Relaxed structures: I4/m Ti5Se4(110) on Fm-3m TaN(100)

4 cells of Ti5Se4(110) on 10 of TaN(100), with [001] along [01-3]; the film is strained by +1.6% and −0.4% in the plane and −0.3% along its normal. The learned potential PET-MAD placed the film on the substrate, for up to three pairs of terminations. DFT then relaxed up to 6 Å on each side of the interface, with the rest of the substrate held and the rest of the film rigid, and the same atoms of each slab alone.

The interface (60 N, 32 Se, 60 Ta and 40 Ti atoms), relaxed in r2SCAN+rVV10:
192
Lattice="3.1032 6.2063 0 -12.4126 6.2063 0 0 0 38.4" pbc="T T F"
N -3.381 3.003 6.673
N -0.277 3.003 6.673
N -9.587 6.106 6.673
N -6.484 6.106 6.673
N -3.381 6.106 6.673
N -0.277 6.106 6.673
N 2.826 6.106 6.673
N -9.587 9.209 6.673
N -6.484 9.209 6.673
N -3.381 9.209 6.673
Ta -1.831 1.448 7.034
Ta -8.037 4.551 7.034
Ta -4.934 4.551 7.034
Ta -1.831 4.551 7.034
Ta 1.273 4.551 7.034
Ta -11.14 7.654 7.034
Ta -8.037 7.654 7.034
Ta -4.934 7.654 7.034
Ta -1.831 7.654 7.034
Ta -8.037 10.757 7.034
Ta -3.341 3.025 8.96
Ta -0.238 3.025 8.96
Ta -9.547 6.128 8.96
Ta -6.444 6.128 8.96
Ta -3.341 6.128 8.96
Ta -0.238 6.128 8.96
Ta 2.865 6.128 8.96
Ta -9.547 9.231 8.96
Ta -6.444 9.231 8.96
Ta -3.341 9.231 8.96
N -1.789 1.476 9.211
N -7.995 4.58 9.211
N -4.892 4.58 9.211
N -1.789 4.579 9.211
N 1.314 4.579 9.211
N -11.098 7.683 9.211
N -7.995 7.683 9.211
N -4.892 7.683 9.211
N -1.789 7.683 9.211
N -7.995 10.786 9.211
N -3.404 3.011 11.214
N -0.301 3.011 11.214
N -9.61 6.114 11.214
N -6.507 6.114 11.214
N -3.404 6.114 11.214
N -0.301 6.114 11.214
N 2.802 6.114 11.214
N -9.61 9.217 11.214
N -6.507 9.217 11.214
N -3.404 9.217 11.214
Ta -1.844 1.462 11.425
Ta -8.05 4.565 11.425
Ta -4.947 4.565 11.425
Ta -1.844 4.565 11.425
Ta 1.259 4.565 11.425
Ta -11.154 7.668 11.425
Ta -8.05 7.668 11.425
Ta -4.947 7.668 11.425
Ta -1.844 7.668 11.425
Ta -8.05 10.771 11.425
Ta -6.139 3.101 13.38
Ta -3.037 3.103 13.395
Ta 0.046 3.089 13.387
Ta -12.353 6.234 13.4
Ta -9.238 6.219 13.411
Ta -6.161 6.208 13.406
Ta -3.048 6.195 13.413
Ta 0.053 6.212 13.403
Ta -9.229 9.285 13.403
Ta -6.143 9.325 13.39
N 1.605 4.647 13.617
N -1.521 1.536 13.736
N -4.615 4.649 13.694
N -7.721 4.65 13.75
N -1.511 4.659 13.742
N -10.81 7.754 13.711
N -4.61 7.751 13.664
N -1.506 7.758 13.694
N -7.72 10.877 13.686
N -7.709 7.753 13.777
N -0.035 3.057 15.605
N -3.157 9.222 15.6
N -6.214 9.305 15.623
N -3.143 3.092 15.678
N 3.061 6.135 15.725
N -9.298 6.151 15.709
N -6.18 6.191 15.71
N -3.189 6.187 15.729
N 0.011 6.241 15.701
N -9.361 9.272 15.696
Ta 1.441 4.572 15.771
Ta -4.76 4.524 15.9
Ta -1.573 4.606 15.909
Ta -10.908 7.726 15.908
Ta -4.749 7.841 15.867
Ta -1.596 7.751 15.907
Ta -7.755 10.762 15.896
Ta -1.581 1.613 15.971
Ta -7.71 4.607 15.977
Ta -7.762 7.753 15.98
N 1.622 4.666 17.832
Ta -3.055 3.01 17.933
Ta -0.02 3.016 17.919
Ta -0.158 5.916 17.944
Ta -2.997 5.984 17.869
Ta -12.324 6.376 17.894
Ta -9.318 6.4 17.925
N -4.562 7.673 17.917
Ta -9.207 9.341 17.862
Ta -3.087 9.282 17.881
Ta -6.218 9.535 17.944
Ta -6.241 6.299 17.969
N -4.646 4.633 18.06
N -1.574 7.655 18.125
N -7.777 11.019 18.135
N -1.692 1.349 18.225
N -10.762 7.907 18.178
N -7.753 4.767 18.272
N -7.637 7.937 18.488
N -1.63 4.491 18.649
Ti -8.061 5.092 20.323
Ti -0.908 4.096 20.479
Ti 0.644 6.94 20.457
Ti -6.521 8.412 20.489
Se 0.032 1.559 20.622
Se -5.558 6.012 20.57
Se -3.83 8.996 20.574
Se 1.624 4.511 20.71
Se -3.32 3.12 21.195
Se -8.868 7.568 21.293
Se -1.76 6.298 21.378
Se -7.262 10.756 21.351
Ti -5.496 4.111 22.328
Ti -3.991 7.191 22.333
Ti -10.901 8.792 22.417
Ti -9.341 11.923 22.411
Ti -5.234 9.719 22.75
Ti -1.34 2.058 22.769
Ti 0.275 5.264 22.826
Ti -6.8 6.69 22.756
Ti -2.569 4.615 23.168
Ti -9.565 6.111 23.244
Ti -0.964 7.826 23.205
Ti -8.041 9.195 23.213
Se -4.742 5.655 24.237
Se -3.177 8.76 24.228
Se -11.698 7.264 24.297
Se -10.128 10.362 24.3
Ti -7.145 4.916 24.947
Se -2.626 2.748 25.011
Ti -0.144 3.451 24.968
Se -1.115 5.859 25.012
Ti 1.399 6.524 24.987
Se -8.084 7.328 25.021
Ti -5.579 8.018 24.962
Se -6.54 10.421 25.012
Se 0.782 2.928 27.332
Se -6.2 4.479 27.332
Se 2.333 6.031 27.332
Se -4.649 7.582 27.332
Ti -1.719 2.247 27.386
Ti -0.168 5.35 27.386
Ti -7.15 6.901 27.386
Ti -5.598 10.004 27.386
Se -2.601 4.623 28.116
Se -9.583 6.175 28.116
Se -1.049 7.726 28.116
Se -8.031 9.278 28.116
Ti -4.744 5.694 29.12
Ti -11.726 7.245 29.12
Ti -3.192 8.797 29.12
Ti -10.174 10.349 29.12
Ti -0.551 3.602 29.53
Ti -7.533 5.153 29.53
Ti 1 6.705 29.53
Ti -5.982 8.256 29.53
Ti -3.366 3.066 30.045
Ti -1.814 6.169 30.045
Ti -8.796 7.721 30.045
Ti -7.245 10.824 30.045
Se -5.488 4.125 31.053
Se -3.937 7.228 31.053
Se -10.919 8.78 31.053
Se -9.367 11.883 31.053
Ti -0.943 1.856 31.484
Ti 0.609 4.959 31.484
Ti -6.373 6.511 31.484
Ti -4.822 9.614 31.484
Se -1.849 4.247 31.803
Se -8.831 5.799 31.803
Se -0.297 7.35 31.803
Se -7.279 8.902 31.803

The slab of Fm-3m TaN(100) alone (60 N and 60 Ta atoms), relaxed in r2SCAN+rVV10:
120
Lattice="3.1032 6.2063 0 -12.4126 6.2063 0 0 0 25.6" pbc="T T F"
N -3.381 3.003 7.029
N -0.277 3.003 7.029
N -9.587 6.106 7.029
N -6.484 6.106 7.029
N -3.381 6.106 7.029
N -0.277 6.106 7.029
N 2.826 6.106 7.029
N -9.587 9.209 7.029
N -6.484 9.209 7.029
N -3.381 9.209 7.029
Ta -1.831 1.448 7.39
Ta -8.037 4.551 7.39
Ta -4.934 4.551 7.39
Ta -1.831 4.551 7.39
Ta 1.273 4.551 7.39
Ta -11.14 7.654 7.39
Ta -8.037 7.654 7.39
Ta -4.934 7.654 7.39
Ta -1.831 7.654 7.39
Ta -8.037 10.757 7.39
Ta -3.341 3.025 9.315
Ta -0.238 3.025 9.315
Ta -9.547 6.128 9.315
Ta -6.444 6.128 9.315
Ta -3.341 6.128 9.315
Ta -0.238 6.128 9.315
Ta 2.865 6.128 9.315
Ta -9.547 9.231 9.315
Ta -6.444 9.231 9.315
Ta -3.341 9.231 9.315
N -1.789 1.476 9.566
N -7.995 4.58 9.566
N -4.892 4.58 9.566
N -1.789 4.579 9.566
N 1.314 4.579 9.566
N -11.098 7.683 9.566
N -7.995 7.683 9.566
N -4.892 7.683 9.566
N -1.789 7.683 9.566
N -7.995 10.786 9.566
N -3.404 3.011 11.57
N -0.301 3.011 11.57
N -9.61 6.114 11.57
N -6.507 6.114 11.57
N -3.404 6.114 11.57
N -0.301 6.114 11.57
N 2.802 6.114 11.57
N -9.61 9.217 11.57
N -6.507 9.217 11.57
N -3.404 9.217 11.57
Ta -1.844 1.462 11.781
Ta -8.05 4.565 11.781
Ta -4.947 4.565 11.781
Ta -1.844 4.565 11.781
Ta 1.259 4.565 11.781
Ta -11.154 7.668 11.781
Ta -8.05 7.668 11.781
Ta -4.947 7.668 11.781
Ta -1.844 7.668 11.781
Ta -8.05 10.771 11.781
Ta -6.158 3.13 13.749
Ta -3.055 3.155 13.743
Ta -6.156 6.249 13.74
Ta 0.049 6.234 13.746
Ta -12.368 6.266 13.747
Ta -9.26 9.337 13.743
Ta 0.043 3.145 13.754
Ta -9.262 6.242 13.753
Ta -3.061 6.259 13.754
Ta -6.163 9.366 13.75
N -1.526 1.59 14.046
N -4.624 4.693 14.043
N 1.595 4.694 14.042
N -7.719 7.796 14.048
N -7.734 10.9 14.045
N -7.714 4.695 14.051
N -1.522 4.696 14.057
N -10.825 7.796 14.063
N -4.63 7.799 14.057
N -1.507 7.797 14.052
N -0.067 0.052 16.026
N -3.167 3.144 16.014
N -0.051 3.092 16.031
N -0.036 6.134 16.023
N -9.362 6.165 16.034
N -6.26 6.208 16.007
N -3.156 6.222 16.037
N -3.144 9.245 16.026
N -9.354 9.251 16.009
N -6.266 9.351 16.03
Ta -1.673 1.551 16.235
Ta -7.76 4.65 16.245
Ta -4.749 4.65 16.232
Ta 1.564 4.639 16.232
Ta -7.791 7.749 16.238
Ta -1.532 7.752 16.242
Ta -7.889 10.851 16.236
Ta -1.616 4.649 16.257
Ta -10.897 7.755 16.258
Ta -4.752 7.759 16.252
Ta 0.018 3.131 18.174
Ta -3.065 3.161 18.18
Ta -0.04 6.23 18.18
Ta -12.348 6.283 18.181
Ta -9.318 6.251 18.176
Ta -6.19 6.252 18.179
Ta -3.064 6.262 18.178
Ta -9.335 9.325 18.18
Ta -3.13 9.319 18.179
Ta -6.151 9.353 18.177
N -1.554 1.563 18.535
N -4.651 4.681 18.522
N 1.556 4.718 18.529
N -7.75 7.805 18.544
N -7.755 10.87 18.537
N -7.751 4.709 18.582
N -1.546 4.679 18.606
N -10.851 7.804 18.632
N -4.653 7.77 18.6
N -1.541 7.822 18.579

The strained slab of I4/m Ti5Se4(110) alone (32 Se and 40 Ti atoms), relaxed in r2SCAN+rVV10:
72
Lattice="3.1032 6.2063 0 -12.4126 6.2063 0 0 0 25.6" pbc="T T F"
Se -0.243 1.604 7.168
Se 1.309 4.707 7.168
Se -5.673 6.259 7.168
Se -4.121 9.362 7.168
Ti -1.157 4.001 7.471
Ti -8.139 5.552 7.471
Ti 0.394 7.104 7.471
Ti -6.588 8.656 7.471
Se -3.576 3.271 7.916
Se -2.024 6.374 7.916
Se -9.007 7.926 7.916
Se -7.455 11.029 7.916
Ti 1.287 2.779 8.933
Ti -5.695 4.33 8.933
Ti 2.839 5.882 8.933
Ti -4.143 7.433 8.933
Ti -1.554 2.26 9.426
Ti -0.002 5.363 9.426
Ti -6.984 6.914 9.426
Ti -5.433 10.018 9.426
Ti -2.825 4.835 9.841
Ti -9.807 6.386 9.841
Ti -1.273 7.938 9.841
Ti -8.255 9.489 9.841
Se 0.483 1.241 10.846
Se 2.035 4.344 10.846
Se -4.947 5.896 10.846
Se -3.396 8.999 10.846
Se -2.888 2.927 11.64
Ti -0.383 3.613 11.57
Ti -7.365 5.165 11.57
Se -1.336 6.03 11.64
Ti 1.169 6.717 11.57
Se -8.318 7.581 11.64
Ti -5.813 8.268 11.57
Se -6.766 10.685 11.64
Se 0.564 3.136 13.945
Se -6.419 4.688 13.945
Se 2.115 6.239 13.945
Se -4.867 7.791 13.945
Ti -1.937 2.455 14
Ti -0.386 5.558 14
Ti -7.368 7.11 14
Ti -5.816 10.213 14
Se -2.819 4.832 14.729
Se -9.801 6.384 14.729
Se -1.268 7.935 14.729
Se -8.25 9.487 14.729
Ti 0.468 1.248 15.733
Ti 2.02 4.351 15.733
Ti -4.962 5.902 15.733
Ti -3.411 9.005 15.733
Ti -0.769 3.81 16.144
Ti -7.752 5.362 16.144
Ti 0.782 6.913 16.144
Ti -6.2 8.465 16.144
Ti -3.584 3.275 16.659
Ti -2.032 6.378 16.659
Ti -9.015 7.93 16.659
Ti -7.463 11.033 16.659
Se 1.275 2.782 17.666
Se -5.707 4.334 17.666
Se 2.827 5.886 17.666
Se -4.155 7.437 17.666
Ti -1.161 2.064 18.098
Ti 0.391 5.168 18.098
Ti -6.592 6.719 18.098
Ti -5.04 9.822 18.098
Se -2.067 4.456 18.417
Se -9.049 6.007 18.417
Se -0.515 7.559 18.417
Se -7.497 9.111 18.417
